Relaxed surfaces of SmLi2Au3 (P4/mmm)

Miller indices refer to the conventional cell with roughly a = 3.5 Å, c = 9.3 Å. A slab's termination, or an adsorbate's site, needn't be the most stable one. Unless it was free, the lattice is the bulk crystal's, which may come from another functional.

A (214) slab (27 Au, 18 Li and 9 Sm atoms), relaxed in r2SCAN with the first 22 atoms held:
54
Lattice="7.6663 0 0 3.0665 11.2845 0 0 0 26.9001" pbc="T T F"
Au 0.767 1.306 11.448
Li 9.2 10.959 11.591
Au 6.9 9.392 11.692
Li 4.6 7.826 11.793
Au 2.3 6.194 11.936
Sm 7.666 4.167 12.336
Au 5.366 2.139 12.735
Li 3.067 0.507 12.878
Au 3.833 10.226 12.979
Li 9.2 8.659 13.08
Au 6.9 7.027 13.223
Sm 4.6 5 13.623
Au 2.3 2.973 14.022
Li 7.666 1.341 14.165
Au 8.433 11.059 14.266
Li 6.133 9.492 14.367
Au 3.833 7.86 14.51
Sm 9.2 5.833 14.91
Au 6.9 3.806 15.309
Li 4.6 2.174 15.452
Au 2.3 0.608 15.553
Li 3.067 10.326 15.654
Li 3.209 8.686 7.909
Li 6.256 5.575 8.019
Au 3.809 3.823 8.299
Au 8.553 6.993 8.311
Sm 1.744 1.565 8.461
Li 7.75 9.523 8.981
Au 10.24 11.021 9.049
Au 8.444 4.289 9.268
Li 3.18 6.233 9.33
Au 5.483 7.816 9.288
Sm 6.067 2.388 9.611
Au 3.787 0.522 10.289
Au 9.982 8.58 10.409
Li 4.645 10.128 10.387
Li 7.693 7.037 10.65
Au 5.424 5.312 10.657
Sm 3.084 3.33 11.102
Au 8.392 8.671 15.902
Sm 6.101 6.625 16.155
Au 3.737 4.727 16.696
Au 6.92 1.387 16.772
Li 1.447 3.04 16.791
Au 5.438 9.451 16.916
Li 7.631 11.17 16.86
Sm 3.155 7.65 17.675
Au 3.688 2.144 17.821
Au 8.415 5.814 17.833
Li 6.03 3.605 18.018
Li 1.479 0.386 18.164
Au 9.731 10.302 18.226
Sm 7.433 8.502 18.793
Au 5.473 6.209 18.953

A (312) slab (30 Au, 20 Li and 10 Sm atoms), relaxed in r2SCAN:
60
Lattice="10.6412 0 0 -4.4185 9.9006 0 0 0 26.474" pbc="T T F"
Li 5.002 2.537 7.865
Au 0.394 2.926 8.116
Sm 8.322 4.144 8.508
Au 2.938 3.763 8.936
Au -2.843 9.821 9.024
Li 1.626 9.279 9.15
Au 5.493 4.786 9.331
Li 0.749 5.272 9.28
Sm 9.468 0.843 9.439
Au 4.054 1.033 9.736
Li 3.255 6.316 9.763
Au 6.747 1.985 9.918
Au -1.481 6.315 10.328
Sm 6.396 7.526 10.267
Li 1.734 2.113 10.587
Au 1.001 7.446 10.922
Au -0.657 3.411 10.99
Au 3.574 8.684 11.086
Li 4.251 3.141 11.243
Li -1.348 8.939 11.155
Au 1.888 4.679 11.64
Sm 7.237 4.457 11.735
Li 5.535 0.161 11.861
Au 0.53 0.172 12.083
Au 4.501 5.748 12.12
Li -0.37 5.719 12.685
Sm 8.429 1.422 12.751
Au 3.097 1.216 12.859
Au -2.742 7.279 12.934
Li 0.775 2.714 13.241
Li 2.134 6.895 13.233
Au 5.651 2.329 13.54
Au -0.188 8.393 13.615
Sm 5.121 8.187 13.723
Li 3.279 3.89 13.789
Au -1.592 3.861 14.354
Au 2.379 9.437 14.391
Li -2.626 9.448 14.613
Sm 6.313 5.151 14.739
Au 1.021 4.93 14.834
Li -1.342 6.468 15.231
Li 4.257 0.67 15.319
Au 9.976 0.925 15.388
Au 3.566 6.198 15.484
Au 1.908 2.163 15.552
Li 1.175 7.496 15.887
Au 4.39 3.294 16.146
Sm 7.154 2.083 16.207
Au 6.803 7.624 16.556
Li -0.346 3.293 16.711
Au -1.145 8.576 16.738
Sm 4.082 8.765 17.035
Au 8.057 4.823 17.143
Li 2.16 4.337 17.194
Li 1.283 0.33 17.324
Au 1.333 9.688 17.45
Au -0.029 5.845 17.538
Sm 5.227 5.465 17.966
Au 2.515 6.683 18.358
Li -2.094 7.072 18.609

A (312) slab (45 Au, 30 Li and 15 Sm atoms), relaxed in r2SCAN:
90
Lattice="10.6412 0 0 -4.4185 9.9006 0 0 0 31.7582" pbc="T T F"
Li 5.015 2.515 7.886
Au 0.391 2.977 8.08
Sm 8.329 4.175 8.512
Au 2.939 3.787 8.899
Au -2.823 9.795 9.066
Li 1.59 9.278 9.155
Au 5.496 4.797 9.327
Sm 9.487 0.871 9.383
Li 0.764 5.257 9.38
Au 4.05 1.038 9.778
Au 6.76 1.99 9.914
Li 3.255 6.266 9.922
Au -1.489 6.342 10.328
Sm 6.375 7.523 10.289
Li 1.707 2.178 10.549
Au -0.649 3.436 11.018
Au 1.001 7.444 10.958
Au 3.556 8.724 11.038
Li 4.202 3.224 11.189
Li -1.364 8.913 11.23
Sm 7.237 4.498 11.746
Au 1.882 4.645 11.772
Li 5.505 0.133 11.899
Au 0.515 0.221 12.002
Au 4.496 5.675 12.281
Au 3.113 1.28 12.738
Sm 8.429 1.424 12.653
Li -0.377 5.797 12.714
Au -2.773 7.246 13.009
Li 2.1 6.898 13.289
Au 5.622 2.464 13.388
Li 0.803 2.69 13.421
Sm 5.089 8.224 13.668
Au -0.245 8.363 13.709
Li 3.255 3.81 14.047
Au -1.592 3.98 14.271
Au 2.303 9.399 14.359
Li -2.607 9.597 14.473
Au 0.952 5.033 14.945
Sm 6.259 5.196 14.86
Li 4.309 0.791 15.132
Au 10.114 0.948 15.25
Au 3.459 6.22 15.533
Li -1.409 6.524 15.55
Au 2.007 2.083 15.879
Sm 7.327 2.083 15.879
Li 1.004 7.542 16.209
Au 6.777 7.846 16.225
Au 4.54 3.217 16.508
Li -0.295 3.375 16.626
Au -1.357 9.033 16.814
Sm 3.978 8.871 16.898
Li 2.202 4.469 17.286
Au 7.934 4.668 17.399
Au 5.605 0.186 17.487
Li 0.758 0.356 17.711
Au -0.16 5.703 18.05
Sm 5.147 5.842 18.09
Li 3.211 1.475 18.337
Au 9.033 1.701 18.37
Li -2.505 7.168 18.469
Au 2.368 6.821 18.749
Au 0.9 2.885 19.021
Li -0.028 8.269 19.044
Sm 6.225 2.741 19.106
Au 5.74 8.391 19.477
Au 3.498 3.944 19.756
Li -1.492 4.032 19.859
Au -2.287 9.421 19.986
Sm 3 9.568 20.012
Li 0.959 5.154 20.528
Li -0.189 0.941 20.569
Au 4.663 0.73 20.741
Au 6.68 5.342 20.721
Au -1.406 6.622 20.801
Li 2.307 1.988 21.209
Au 1.084 7.725 21.43
Sm 3.862 6.543 21.469
Au 7.895 2.176 21.844
Li 6.982 7.8 21.837
Au -0.037 3.128 21.98
Sm 5.167 3.294 22.375
Li -1.169 8.809 22.378
Au 4.74 9.269 22.431
Li -1.995 4.789 22.603
Au 2.418 4.272 22.692
Au 1.075 0.379 22.86
Sm 1.907 9.891 23.247
Au 3.622 1.189 23.678
Li 9.64 1.651 23.872

A (322) slab (36 Au, 24 Li and 12 Sm atoms), relaxed in r2SCAN with the first 27 atoms held:
72
Lattice="10.0737 0 0 3.5005 11.8556 0 0 0 26.4663" pbc="T T F"
Li 3.165 3.031 11.278
Au 2.388 5.74 11.459
Sm 11.241 8.579 11.548
Au 10.02 11.418 11.636
Li 5.741 2.271 11.817
Au 5.037 4.957 12.014
Li 4.332 7.644 12.21
Au 3.554 10.352 12.391
Sm 8.907 1.336 12.48
Au 7.686 4.175 12.568
Li 6.908 6.883 12.75
Au 6.204 9.57 12.946
Li 1.999 0.401 13.143
Au 1.221 3.11 13.324
Sm 10.074 5.949 13.412
Au 8.853 8.788 13.501
Li 8.075 11.496 13.682
Au 3.87 2.327 13.878
Li 3.165 5.014 14.075
Au 2.388 7.723 14.256
Sm 11.241 10.562 14.344
Au 6.519 1.545 14.433
Li 5.741 4.254 14.614
Au 5.037 6.94 14.811
Li 4.332 9.627 15.007
Au 10.128 0.48 15.188
Sm 8.907 3.319 15.277
Sm 10.171 2.204 7.783
Au 4.792 11.35 7.889
Au 8.943 4.981 8.137
Li 7.795 7.736 8.183
Li 3.199 1.214 8.621
Sm 11.308 6.728 8.612
Au 7.326 10.406 8.585
Au 2.382 3.832 8.872
Au 9.889 9.426 9.047
Li 5.78 0.345 9.12
Au 5.07 3.008 9.418
Li 4.365 5.691 9.483
Sm 12.423 11.074 9.485
Au 7.825 2.153 9.637
Au 3.553 8.317 9.751
Li 6.953 4.91 10.035
Au 6.196 7.61 10.283
Li 5.452 10.329 10.413
Au 1.13 1.208 10.479
Sm 10.099 4.038 10.642
Au 8.922 6.871 10.599
Li 8.04 9.554 11.003
Au 3.832 0.393 11.142
Au 7.763 6.128 15.432
Li 6.944 8.845 15.476
Au 6.209 11.488 15.717
Li 1.998 2.384 15.813
Au 8.909 10.852 16.141
Li 4.582 1.616 16.394
Au 11.132 5.16 16.384
Sm 10.038 8.041 16.437
Au 3.838 4.319 16.517
Li 3.109 6.973 16.788
Au 12.539 9.736 16.872
Au 6.499 3.489 17.02
Sm 7.689 0.667 17.26
Li 5.673 6.115 17.281
Au 5.091 8.861 17.38
Li 4.346 11.466 17.748
Au 10.174 2.378 17.781
Au 7.593 7.803 17.999
Au 2.696 1.356 18.134
Sm 8.747 5.04 18.18
Li 7.167 10.572 18.158
Li 2.27 3.929 18.534

A (001) slab (6 Au, 4 Li and 2 Sm atoms), relaxed in r2SCAN with the first 5 atoms held:
12
Lattice="3.4285 0 0 0 3.4285 0 0 0 32.9569" pbc="T T F"
Sm 0 0 13.836
Au 1.714 1.714 15.755
Li 0 0 17.202
Au 1.714 1.714 18.572
Li 0 0 19.942
Li 0 0 7.803
Au 1.714 1.714 9.064
Li 0 0 10.476
Au 1.714 1.714 11.928
Au 1.714 1.714 21.406
Sm 0 0 23.305
Au 1.714 1.714 25.133

A (205) slab (27 Au, 18 Li and 9 Sm atoms), relaxed in r2SCAN with the first 22 atoms held:
54
Lattice="3.4285 0 0 0 25.5493 0 0 0 26.6327" pbc="T T F"
Li 0 21.144 11.276
Au 1.714 13.775 11.543
Sm 0 16.348 11.56
Au 1.714 18.921 11.576
Li 0 11.551 11.843
Au 1.714 9.385 12.195
Li 0 7.22 12.547
Sm 0 2.423 12.831
Au 1.714 4.996 12.847
Au 1.714 25.399 12.814
Li 0 23.176 13.114
Au 1.714 21.01 13.466
Li 0 18.844 13.818
Au 1.714 11.475 14.086
Sm 0 14.047 14.102
Au 1.714 16.62 14.118
Li 0 9.251 14.385
Au 1.714 7.085 14.737
Li 0 4.919 15.089
Sm 0 0.123 15.373
Au 1.714 2.695 15.389
Au 1.714 23.099 15.357
Au 1.714 4.643 7.799
Sm 0 7.221 7.759
Au 1.714 9.588 7.897
Li 0 1.958 8.049
Li 0 23.256 8.608
Au 1.714 25.42 8.685
Sm 0 18.765 9.021
Au 1.714 16.207 9.121
Au 1.714 21.141 9.175
Li 0 13.704 9.267
Au 1.714 11.609 9.794
Li 0 9.507 10.04
Sm 0 4.732 10.245
Au 1.714 2.2 10.256
Au 1.714 7.266 10.297
Li 0 25.452 10.643
Au 1.714 23.341 10.88
Li 0 20.879 15.586
Au 1.714 18.723 16.007
Li 0 16.586 16.231
Au 1.714 9.295 16.452
Sm 0 11.688 16.68
Au 1.714 14.198 16.737
Au 1.714 5.003 17.017
Li 0 7.175 17.026
Li 0 2.875 17.602
Au 1.714 20.918 17.704
Au 1.714 0.305 17.808
Sm 0 23.285 17.911
Au 1.714 16.695 18.167
Li 0 18.843 18.283
Li 0 14.786 18.778

A (105) slab (21 Au, 14 Li and 7 Sm atoms), relaxed in r2SCAN with the first 16 atoms held:
42
Lattice="3.4285 0 0 0 19.5854 0 0 0 27.1094" pbc="T T F"
Li 0 6.209 11.527
Au 1.714 8.372 11.897
Sm 0 18.165 11.897
Li 0 10.535 12.266
Au 1.714 1.008 12.747
Au 1.714 12.736 12.704
Li 0 3.209 13.185
Au 1.714 5.371 13.555
Sm 0 15.164 13.555
Li 0 7.534 13.925
Au 1.714 9.735 14.363
Au 1.714 17.593 14.405
Li 0 0.208 14.843
Au 1.714 2.371 15.213
Sm 0 12.163 15.213
Li 0 4.534 15.583
Au 1.714 2.421 7.843
Li 0 12.09 8.319
Sm 0 4.788 8.628
Au 1.714 14.066 8.836
Li 0 16.276 8.881
Au 1.714 6.971 9.521
Au 1.714 18.72 9.527
Li 0 9.137 9.747
Sm 0 1.628 10.213
Au 1.714 11.299 10.228
Li 0 13.465 10.704
Au 1.714 4.036 11.042
Au 1.714 15.773 11.058
Au 1.714 6.706 16.067
Au 1.714 14.556 16.052
Li 0 16.863 16.405
Sm 0 9.115 16.896
Au 1.714 19.029 16.881
Li 0 1.606 17.362
Au 1.714 3.772 17.588
Au 1.714 11.608 17.582
Li 0 14.052 18.229
Au 1.714 16.262 18.274
Sm 0 5.955 18.481
Li 0 18.238 18.79
Au 1.714 8.322 19.267

A (322) slab (36 Au, 24 Li and 12 Sm atoms), relaxed in r2SCAN with the first 26 atoms held:
72
Lattice="10.0737 0 0 3.5005 11.8556 0 0 0 26.4509" pbc="T T F"
Au 5.037 2.974 11.263
Li 4.332 5.661 11.459
Au 3.554 8.37 11.64
Sm 12.407 11.209 11.729
Au 7.686 2.192 11.817
Li 6.908 4.901 11.998
Au 6.204 7.587 12.195
Li 5.499 10.274 12.391
Au 1.221 1.127 12.573
Sm 10.074 3.966 12.661
Au 8.853 6.805 12.75
Li 8.075 9.513 12.931
Au 3.87 0.345 13.127
Li 3.165 3.031 13.324
Au 2.388 5.74 13.505
Sm 11.241 8.579 13.593
Au 10.02 11.418 13.682
Li 5.741 2.271 13.863
Au 5.037 4.957 14.059
Li 4.332 7.644 14.256
Au 3.554 10.352 14.437
Sm 8.907 1.336 14.526
Au 7.686 4.175 14.614
Li 6.908 6.883 14.795
Au 6.204 9.57 14.992
Li 1.999 0.401 15.188
Sm 11.34 4.866 7.938
Li 6.35 11.409 8.008
Au 2.489 2.176 8.099
Au 10.118 7.613 8.315
Li 9.199 10.284 8.38
Au 4.972 1.063 8.753
Li 4.414 3.851 8.786
Sm 12.515 9.332 8.794
Au 3.561 6.446 9.048
Au 7.587 0.206 9.222
Li 6.98 2.96 9.285
Au 6.251 5.627 9.597
Sm 10.121 1.846 9.666
Li 5.537 8.307 9.659
Au 9.001 4.785 9.809
Au 4.706 10.908 9.949
Li 8.122 7.541 10.207
Au 7.394 10.246 10.317
Li 3.122 1.11 10.639
Au 2.324 3.838 10.638
Sm 11.268 6.654 10.825
Au 10.095 9.481 10.83
Li 5.718 0.297 11.19
Au 1.113 3.065 15.417
Sm 10.057 5.899 15.438
Au 8.925 8.738 15.617
Li 8.105 11.477 15.661
Au 3.845 2.275 15.862
Li 3.14 4.989 15.997
Au 6.559 1.623 16.312
Au 12.304 7.773 16.46
Li 5.728 4.228 16.573
Sm 11.196 10.689 16.597
Au 4.956 6.896 16.732
Li 4.275 9.585 16.968
Au 10.211 0.505 17.062
Au 7.662 6.118 17.199
Sm 8.837 3.277 17.467
Li 6.838 8.721 17.464
Au 6.262 11.491 17.56
Li 2.061 2.268 17.937
Au 11.307 4.989 17.956
Au 8.767 10.44 18.177
Li 4.8 1.448 18.324
Au 3.853 4.086 18.332
Sm 9.953 7.678 18.318

A (104) slab (18 Au, 12 Li and 6 Sm atoms), relaxed in r2SCAN with the first 14 atoms held:
36
Lattice="3.4285 0 0 0 16.6673 0 0 0 26.9339" pbc="T T F"
Au 1.714 10.705 11.41
Li 0 12.939 11.627
Au 1.714 15.127 11.78
Li 0 0.649 11.933
Au 1.714 2.882 12.15
Sm 0 5.383 12.754
Au 1.714 7.884 13.358
Li 0 10.118 13.575
Au 1.714 12.306 13.728
Li 0 14.495 13.881
Au 1.714 0.061 14.098
Sm 0 2.562 14.703
Au 1.714 5.063 15.307
Li 0 7.297 15.524
Li 0 1.805 7.847
Li 0 6.052 8.007
Au 1.714 3.834 8.163
Au 1.714 8.64 8.386
Sm 0 11.159 8.89
Au 1.714 13.441 9.571
Li 0 15.651 9.577
Au 1.714 1.212 9.833
Li 0 3.418 10.085
Au 1.714 5.748 10.207
Sm 0 8.229 10.797
Au 1.714 9.427 15.691
Li 0 11.64 15.769
Au 1.714 13.884 16.089
Sm 0 16.369 16.677
Au 1.714 2.249 17.117
Au 1.714 6.916 17.431
Li 0 4.743 17.525
Au 1.714 11.141 17.851
Li 0 8.996 17.984
Sm 0 13.39 18.557
Au 1.714 15.816 19.115

A (115) slab (42 Au, 28 Li and 14 Sm atoms), relaxed in r2SCAN:
84
Lattice="9.6972 0 0 2.4243 15.3837 0 0 0 25.9473" pbc="T T F"
Au 4.889 3.323 7.834
Sm 4.764 6.298 7.816
Au 9.664 2.417 7.906
Li 7.264 15.211 8.144
Li 2.39 14.995 8.28
Au 7.086 12.348 8.802
Au 2.324 12.262 8.915
Sm 2.238 4.053 9
Sm 7.495 4.204 9.026
Li 2.595 9.621 9.026
Li 7.48 9.723 8.957
Au 7.269 1.032 9.184
Au 2.443 0.933 9.258
Au 2.478 6.953 9.433
Au 6.967 7.094 9.408
Li 9.563 13.219 9.393
Li 4.729 13.295 9.476
Au 9.923 10.585 10.138
Au 5.043 10.656 10.136
Li 9.573 7.795 10.215
Sm 4.882 2.141 10.598
Au 4.85 5.184 10.603
Li 4.654 8.031 10.564
Au 7.213 14.354 10.72
Sm 9.707 2.02 10.766
Au 9.756 5.059 10.811
Au 2.417 14.245 10.856
Li 7.431 11.456 11.231
Li 2.576 11.333 11.34
Au 2.151 8.681 11.63
Au 7.077 8.827 11.572
Li 2.469 5.98 11.909
Li 7.26 6.076 11.854
Au 2.507 3.274 11.991
Au 7.318 3.35 11.962
Sm 7.23 0.091 12.1
Sm 2.432 0.118 12.175
Au 4.886 12.456 12.317
Au 9.776 12.472 12.256
Li 9.506 9.58 12.549
Li 4.705 9.615 12.673
Au 4.849 6.839 12.974
Au 9.697 6.839 12.974
Li 4.993 4.062 13.275
Li 9.889 4.097 13.399
Au 4.811 1.221 13.63
Au 9.618 1.205 13.692
Sm 2.468 13.586 13.848
Sm 7.265 13.559 13.773
Li 7.228 7.698 14.038
Au 2.379 10.327 13.986
Au 7.19 10.403 13.956
Li 2.437 7.601 14.093
Au 7.546 4.996 14.317
Au 2.62 4.85 14.375
Li 7.122 2.345 14.607
Li 2.266 2.221 14.717
Au 9.638 8.618 15.136
Au 9.704 14.816 15.091
Sm 9.687 11.657 15.181
Au 4.908 14.706 15.227
Au 4.847 8.493 15.344
Sm 4.815 11.537 15.349
Li 5.043 5.646 15.383
Li 9.822 5.882 15.733
Au 4.654 3.021 15.811
Au 9.472 3.092 15.809
Li 4.968 0.382 16.471
Au 2.731 6.584 16.54
Au 7.22 6.724 16.514
Li 0.134 0.458 16.554
Au 7.254 12.744 16.689
Au 2.429 12.646 16.763
Li 7.102 4.056 16.922
Sm 2.202 9.473 16.921
Sm 7.46 9.624 16.947
Au 7.374 1.415 17.032
Li 2.217 3.954 16.99
Au 2.611 1.329 17.146
Li 9.731 14.066 17.667
Li 4.857 13.85 17.803
Au 9.73 11.26 18.041
Sm 4.933 7.379 18.132
Au 4.808 10.354 18.113

A (114) slab (21 Au, 14 Li and 7 Sm atoms), relaxed in r2SCAN:
42
Lattice="4.8486 0 0 0 13.5559 0 0 0 28.3691" pbc="T T F"
Au 0 3.536 8.015
Li 0 0.707 8.532
Sm 2.424 5.145 8.963
Au 2.424 2.11 9.419
Au 0 11.482 9.448
Li 0 8.799 9.815
Li 2.424 12.561 9.904
Au 0 6.179 10.513
Sm 0 3.227 10.839
Au 2.424 9.983 10.79
Au 0 0.103 11.15
Li 2.424 7.364 11.486
Au 2.424 4.66 11.943
Li 0 10.777 11.885
Sm 2.424 1.412 12.436
Au 0 8.16 12.531
Au 2.424 11.934 12.847
Li 0 5.509 13.214
Li 2.424 9.146 13.536
Au 0 2.753 13.845
Au 2.424 6.46 14.185
Sm 0 13.238 14.185
Au 0 10.167 14.525
Li 2.424 3.774 14.833
Li 0 7.411 15.155
Au 2.424 0.986 15.522
Au 0 4.76 15.838
Sm 2.424 11.508 15.933
Au 2.424 8.26 16.426
Li 0 2.143 16.484
Li 2.424 5.556 16.883
Au 0 12.817 17.219
Sm 0 9.693 17.53
Au 2.424 2.937 17.58
Au 0 6.741 17.856
Li 2.424 0.359 18.465
Li 0 4.121 18.554
Au 0 1.438 18.922
Au 2.424 10.81 18.95
Sm 2.424 7.775 19.406
Li 0 12.213 19.837
Au 0 9.384 20.354

A (112) slab (15 Au, 10 Li and 5 Sm atoms), relaxed in r2SCAN:
30
Lattice="4.8486 0 0 0 10.6412 0 0 0 25.8405" pbc="T T F"
Au 0 5.76 7.958
Li 0 0.607 8.147
Sm 2.424 7.517 8.423
Au 2.424 1.992 8.972
Li 0 3.281 9.245
Au 0 9.009 9.573
Au 2.424 4.73 9.731
Li 2.424 10.362 10.172
Au 0 0.975 10.753
Sm 0 6.297 10.771
Au 2.424 7.988 11.429
Li 2.424 2.126 11.564
Au 0 3.459 12.08
Li 0 9.225 12.322
Sm 2.424 5.118 12.92
Au 2.424 10.439 12.92
Li 0 1.011 13.519
Au 0 6.777 13.761
Li 2.424 8.11 14.277
Au 2.424 2.248 14.411
Sm 0 3.939 15.069
Au 0 9.261 15.088
Li 2.424 10.516 15.669
Au 2.424 5.507 16.109
Au 0 1.227 16.268
Li 0 6.955 16.595
Au 2.424 8.245 16.869
Sm 2.424 2.719 17.418
Li 0 9.629 17.693
Au 0 4.476 17.883

A (212) slab (24 Au, 16 Li and 8 Sm atoms), relaxed in r2SCAN with the first 18 atoms held:
48
Lattice="7.6663 0 0 1.5333 9.9564 0 0 0 26.8464" pbc="T T F"
Au 2.3 7.103 11.515
Li 4.6 8.643 11.823
Au 5.366 0.3 12.106
Sm 7.666 2.361 12.245
Au 2.3 4.423 12.383
Li 4.6 6.036 12.667
Au 6.9 7.576 12.974
Li 1.533 9.115 13.281
Au 2.3 0.772 13.565
Sm 4.6 2.833 13.703
Au 6.9 4.895 13.842
Li 1.533 6.508 14.125
Au 3.833 8.048 14.433
Li 6.133 9.587 14.74
Au 6.9 1.244 15.024
Sm 1.533 3.306 15.162
Au 3.833 5.367 15.301
Li 6.133 6.981 15.584
Sm 1.742 0.889 7.834
Au 8.742 8.838 7.948
Au 3.835 3.081 8.258
Li 6.24 4.826 8.384
Au 8.534 6.174 8.887
Li 3.18 7.67 9.027
Sm 6.089 1.328 9.135
Au 0.788 3.327 9.316
Au 5.324 9.333 9.361
Li 3.096 5.088 9.873
Au 5.43 6.658 10.18
Li 7.712 8.187 10.419
Au 2.333 9.866 10.596
Sm 3.104 1.882 10.821
Au 5.44 3.91 10.896
Li 7.692 5.537 11.274
Au 8.325 8.517 15.859
Li 1.561 0.084 16.075
Au 8.485 5.82 16.568
Au 3.819 1.92 16.701
Sm 6.192 3.882 16.833
Li 3.002 7.45 16.896
Au 5.399 8.978 17.186
Li 6.015 0.58 17.596
Au 0.806 2.08 17.758
Au 5.076 6.296 18.021
Sm 2.811 4.354 18.142
Li 7.517 7.606 18.339
Au 2.053 9.32 18.376
Li 2.794 0.592 18.922

A (212) slab (24 Au, 16 Li and 8 Sm atoms), relaxed in r2SCAN with the first 19 atoms held:
48
Lattice="7.6663 0 0 1.5333 9.9564 0 0 0 26.8224" pbc="T T F"
Au 0.767 3.478 11.208
Li 3.067 5.092 11.491
Au 5.366 6.631 11.799
Li 7.666 8.17 12.106
Au 2.3 9.784 12.39
Sm 3.067 1.889 12.528
Au 5.366 3.95 12.667
Li 7.666 5.564 12.95
Au 2.3 7.103 13.257
Li 4.6 8.643 13.565
Au 5.366 0.3 13.848
Sm 7.666 2.361 13.987
Au 2.3 4.423 14.125
Li 4.6 6.036 14.409
Au 6.9 7.576 14.716
Li 1.533 9.115 15.024
Au 2.3 0.772 15.307
Sm 4.6 2.833 15.446
Au 6.9 4.895 15.584
Li 1.842 7.221 7.997
Sm 4.84 0.454 8.099
Au 4.191 8.393 8.238
Au 6.916 2.625 8.53
Li 1.629 4.167 8.706
Au 3.826 5.714 9.095
Li 6.247 7.198 9.303
Sm 1.473 0.826 9.426
Au 3.862 2.866 9.623
Au 8.347 8.881 9.648
Li 6.125 4.629 10.13
Au 8.503 6.169 10.329
Li 3.127 7.741 10.728
Au 5.441 9.391 10.863
Sm 6.164 1.451 11.114
Li 1.507 6.532 15.845
Au 3.772 8.036 16.097
Li 6.165 9.578 16.373
Au 6.929 1.432 16.906
Au 3.915 5.354 16.863
Sm 1.641 3.419 17.103
Li 6.074 6.989 17.197
Au 8.421 8.554 17.503
Li 1.477 0.063 17.878
Au 3.905 1.618 18.046
Au 8.183 5.842 18.282
Sm 5.929 3.866 18.401
Li 2.996 7.213 18.603
Au 5.221 8.88 18.695

A (111) slab (15 Au, 10 Li and 5 Sm atoms), relaxed in r2SCAN with the first 11 atoms held:
30
Lattice="4.8486 0 0 2.4243 9.7777 0 0 0 26.8441" pbc="T T F"
Sm 2.424 8.576 11.593
Au 2.424 0.657 12.068
Li 4.849 2.059 12.427
Au 2.424 3.386 12.767
Li 4.849 4.713 13.106
Au 2.424 6.116 13.465
Sm 4.849 7.974 13.941
Au 4.849 0.055 14.417
Li 2.424 1.458 14.776
Au 4.849 2.785 15.115
Li 2.424 4.112 15.455
Li 4.852 3.051 7.976
Au 2.428 4.536 8.403
Li 4.851 5.887 8.424
Au 2.424 7.316 8.95
Sm 4.847 9.28 9.089
Au 4.844 1.211 9.877
Li 2.42 2.642 10.171
Au 4.844 4.034 10.425
Li 2.422 5.324 10.882
Au 4.852 6.858 10.984
Au 4.853 5.531 15.995
Sm 2.428 7.322 16.283
Au 4.851 9.144 16.973
Li 4.854 0.807 17.059
Au 2.434 2.198 17.278
Li 4.857 3.481 17.79
Au 2.429 4.937 18.024
Sm 4.854 6.713 18.817
Au 2.429 8.499 18.891

A (111) slab (30 Au, 20 Li and 10 Sm atoms), relaxed in r2SCAN:
60
Lattice="9.6972 0 0 2.4243 9.7777 0 0 0 27.203" pbc="T T F"
Au 10.029 3.947 8.16
Li 2.594 5.219 8.158
Li 7.558 4.891 8.264
Au 9.746 6.676 8.63
Au 4.823 6.903 8.55
Sm 7.391 8.589 8.676
Sm 2.326 8.704 8.708
Au 2.438 0.604 9.435
Au 7.243 0.678 9.599
Li 4.836 2.099 9.651
Li 9.642 2.073 9.845
Au 2.475 3.371 10.115
Au 7.192 3.372 10.422
Li 4.846 4.811 10.376
Li 9.673 4.716 10.597
Au 7.257 6.243 10.627
Au 2.444 6.254 10.665
Sm 4.846 8.053 11.188
Sm 9.695 8.002 11.262
Au 4.843 0.037 11.486
Au 9.689 0.042 11.573
Li 2.409 1.468 12.087
Au 4.805 2.832 12.243
Li 7.242 1.413 12.319
Au 9.67 2.76 12.49
Li 2.419 4.17 12.744
Li 7.251 4.107 13.004
Au 4.844 5.575 13.036
Au 9.7 5.522 13.179
Sm 2.424 7.373 13.602
Sm 7.273 7.373 13.602
Au 4.846 9.225 14.024
Li 4.871 0.862 14.199
Au 9.702 9.171 14.167
Li 9.703 0.799 14.459
Au 2.451 2.209 14.713
Li 4.879 3.556 14.884
Au 7.317 2.137 14.96
Li 9.713 3.501 15.116
Au 2.433 4.927 15.63
Au 7.278 4.932 15.717
Sm 4.851 6.745 15.941
Sm 9.7 6.694 16.015
Au 2.405 8.493 16.538
Li 2.448 0.253 16.606
Au 7.289 8.504 16.576
Li 7.275 0.158 16.827
Au 4.93 1.597 16.781
Au 9.646 1.598 17.089
Li 2.48 2.896 17.358
Li 7.285 2.87 17.552
Au 4.879 4.291 17.604
Au 9.684 4.365 17.768
Sm 2.523 6.043 18.495
Sm 7.155 6.158 18.527
Au 4.799 8.071 18.573
Au 9.723 7.843 18.653
Li 4.563 0.078 18.939
Au 2.093 1.022 19.043
Li 11.952 9.528 19.045
